Relaxed crystal structures

MnNb4S8 (P63/mmc), relaxed in r2SCAN:
{"group": "P6_3/mmc", "cell": {"a": 6.714, "c": 12.489}, "sites": [["Mn", "2a", 0, 0, 0], ["Nb", "2b", 0, 0, 0.25], ["Nb", "6h", 0.5064, 1.0128, 0.25], ["S", "4f", "1/3", "2/3", 0.6224], ["S", "12k", 0.168, 0.336, 0.1262]]}
